Monoclinic Zn2HgSbI3 from first principles

This crystal was built from Cd2HgAsI3 (Pm; itself a constructed crystal) by replacing Cd by Zn, then replacing As by Sb.

The geometry is from r2SCAN (our DFT code, 500 eV cutoff) under symmetry constraints. Values from the hybrid HSE06 (VASP) and PBEsol (our DFT code) follow a separate relaxation.

Computing times, on virtual CPUs of a shared AMD EPYC server
Method | k-points | One run
r2SCAN (our DFT code) | 4×6×4 | 87 s on 1 CPU
PBEsol (our DFT code) | 4×6×4 | 57 s on 1 CPU
TASK (GPAW) | 4×6×4 | not given
r2SCAN+SOC (our DFT code) | 4×6×4 | 3.3 min on 2 CPUs
r2SCAN0 (VASP) | 2×3×2 | not given
HSE06 (VASP) | 2×4×2 | not given
One run is the wall time to compute the 7-atom cell from scratch, at fixed geometry with those k-points, plus any analysis of its bands, orbitals and charges, which differs between methods. Semilocal runs correct the energies, forces and stresses of HSE06 (VASP) for a coarse k-mesh, and a single run's time leaves them out.

Spin-orbit coupling is left out of the properties listed below, though the crystal holds Hg, I and Sb. The formation energy's elemental references include the I2 molecule. The HSE06 k-mesh is coarse, which can put its gap about 0.1 eV off.

The crystal is monoclinic (Pm). Its primitive cell in JSON:
{"lattice_angstrom": [[-0.1043, 7.392, 0.0], [0.0, 0.0, -4.6424], [-7.7735, 0.0205, 0.0]], "species": ["Sb", "Zn", "Zn", "I", "I", "I", "Hg"], "fractional": [[0.096, 0.5, 0.1184], [0.9306, 0.5, 0.4106], [0.4435, 0.5, 0.1453], [0.5708, 0.0, 0.9814], [0.0451, 0.0, 0.5822], [0.5786, 0.5, 0.4573], [0.0055, 0.0, 0.9743]]}

Method | Band gap (eV) | Formation energy (eV/atom) | Volume per atom (Å³) | Bulk modulus (GPa)
r2SCAN | 0.78 | −0.495 | 38.11 | n/a
HSE06 | 1.12 | −0.493 | 38.93 | n/a
PBEsol | 0.29 | −0.411 | 36.73 | 16

In r2SCAN the gap is direct; the valence edge is mainly Sb p. r2SCAN0 typically makes a semiconductor's gap 0.7 eV too wide. The hybrid r2SCAN0 in the program VASP disagrees on the band gap, giving 2.12 eV.

At 0 K, r2SCAN finds no imaginary vibration at the zone centre, though the machine-learned potential PET-OMAD-S finds a vibration that is very soft or unstable.